Relaxed structures: Pm-3n V3Sn(100) on P63/mmc Zr(10-10)

2 cells of V3Sn(100) on 3 of Zr(10-10), with [010] along [0001]; the film is strained by +4.3% and −1.5% in the plane and −0.8% along its normal. The learned potential PET-MAD placed the film on the substrate, for up to three pairs of terminations. DFT then relaxed up to 6 Å on each side of the interface, with the rest of the substrate held and the rest of the film rigid, and the same atoms of each slab alone.

The strained slab of Pm-3n V3Sn(100) alone (10 Sn and 30 V atoms), relaxed in r2SCAN+rVV10:
40
Lattice="0 5.1401 0 -9.709 0 0 0 0 24" pbc="T T F"
V -8.162 3.818 6.403
V -1.448 3.819 6.4
Sn -7.215 1.248 7.247
Sn -2.394 1.248 7.239
V -9.661 2.518 7.745
V -4.802 2.518 7.733
V -9.662 5.119 7.745
V -4.803 5.118 7.732
V -7.207 3.818 8.569
V -2.417 3.818 8.565
V -8.495 1.25 9.909
V -5.98 1.249 9.899
V -3.656 1.249 9.879
V -1.136 1.249 9.913
Sn -4.815 3.819 10.047
Sn -9.67 3.82 10.062
V -7.248 3.817 11.256
V -2.379 3.817 11.256
Sn -7.253 1.247 12.408
Sn -2.399 1.247 12.408
V -9.682 2.539 12.406
V -4.828 2.539 12.406
V -9.683 5.097 12.407
V -4.829 5.097 12.407
V -7.24 3.819 13.568
V -2.385 3.819 13.568
Sn -9.666 3.816 14.751
Sn -4.811 3.816 14.751
V -8.504 1.249 14.922
V -5.982 1.247 14.911
V -3.649 1.249 14.922
V -1.127 1.247 14.911
V -7.238 3.819 16.183
V -2.384 3.819 16.183
V -9.663 2.561 17.065
V -4.808 2.561 17.065
V -9.666 5.075 17.065
V -4.811 5.075 17.065
Sn -7.235 1.248 17.494
Sn -2.381 1.248 17.494

The interface (10 Sn, 30 V and 30 Zr atoms), relaxed in r2SCAN+rVV10:
70
Lattice="0 5.1401 0 -9.709 0 0 0 0 38.4" pbc="T T F"
Zr -6.489 3.857 6.964
Zr -3.252 3.857 6.964
Zr -0.016 3.857 6.964
Zr -8.104 1.286 7.849
Zr -4.868 1.286 7.849
Zr -1.632 1.286 7.849
Zr -8.098 3.86 9.649
Zr -4.862 3.86 9.649
Zr -1.626 3.86 9.649
Zr -6.48 1.29 10.559
Zr -3.243 1.29 10.559
Zr -0.007 1.29 10.559
Zr -6.473 3.855 12.416
Zr -3.236 3.855 12.416
Zr 0 3.855 12.416
Zr -8.091 1.285 13.35
Zr -4.854 1.285 13.35
Zr -1.618 1.285 13.35
Zr -1.619 3.734 15.235
Zr -8.083 3.853 15.284
Zr -4.866 3.857 15.289
Zr -3.167 1.109 16.053
Zr -0.073 1.103 16.058
Zr -6.473 1.466 16.07
Zr -3.173 3.201 18.106
Zr -0.038 3.2 18.106
Zr -7.974 0.08 18.254
Zr -4.951 0.082 18.258
Zr -1.607 0.755 18.969
Zr -6.458 2.54 19.022
Sn -8.901 1.638 20.657
Sn -4.014 1.637 20.658
V -2.828 4.181 20.85
V -7.722 4.221 20.912
V -5.189 4.219 20.915
V -0.374 4.182 20.852
V -1.603 1.504 21.999
V -6.457 1.651 21.983
V -8.927 0.351 23.132
V -3.988 0.35 23.133
V -8.842 2.854 23.147
V -4.073 2.854 23.147
Sn -1.603 4.077 23.249
Sn -6.458 4.256 23.266
V -6.457 1.686 24.344
V -1.602 1.51 24.351
Sn -8.884 1.595 25.632
Sn -4.029 1.595 25.632
V -7.722 4.168 25.633
V -5.191 4.164 25.632
V -2.868 4.168 25.633
V -0.337 4.164 25.632
V -6.456 1.596 26.893
V -1.602 1.596 26.893
V -8.89 0.325 28.049
V -4.036 0.325 28.049
Sn -6.462 4.165 28.023
Sn -1.608 4.165 28.023
V -8.891 2.867 28.051
V -4.037 2.867 28.051
V -6.461 1.598 29.35
V -1.607 1.598 29.35
V -7.488 4.166 30.515
V -5.428 4.166 30.509
V -2.634 4.166 30.515
V -0.573 4.166 30.509
Sn -8.888 1.595 30.604
Sn -4.033 1.595 30.604
V -6.461 1.589 31.521
V -1.607 1.589 31.521

The strained slab of Pm-3n V3Sn(100) alone (10 Sn and 30 V atoms), relaxed in r2SCAN+rVV10:
40
Lattice="0 5.1401 0 -9.709 0 0 0 0 24" pbc="T T F"
Sn -8.88 1.617 6.478
Sn -4.026 1.617 6.478
V -7.916 4.186 6.957
V -4.991 4.188 6.957
V -3.061 4.186 6.957
V -0.136 4.188 6.957
V -6.453 1.617 7.921
V -1.598 1.617 7.921
V -8.88 0.397 9.105
V -4.026 0.397 9.105
V -8.881 2.837 9.105
V -4.027 2.837 9.105
Sn -6.453 4.187 9.224
Sn -1.599 4.187 9.224
V -6.453 1.617 10.296
V -1.599 1.617 10.296
Sn -8.88 1.617 11.606
Sn -4.026 1.617 11.606
V -7.719 4.19 11.608
V -5.188 4.186 11.607
V -2.864 4.19 11.608
V -0.333 4.186 11.607
V -6.453 1.618 12.868
V -1.598 1.618 12.868
V -8.887 0.347 14.024
V -4.032 0.347 14.024
V -8.888 2.889 14.025
V -4.033 2.889 14.025
Sn -6.458 4.187 13.997
Sn -1.604 4.187 13.997
V -6.457 1.62 15.324
V -1.603 1.62 15.324
V -7.485 4.188 16.489
V -5.424 4.188 16.484
V -2.63 4.188 16.489
V -0.57 4.188 16.484
Sn -8.884 1.617 16.578
Sn -4.03 1.617 16.578
V -6.457 1.611 17.496
V -1.603 1.611 17.496
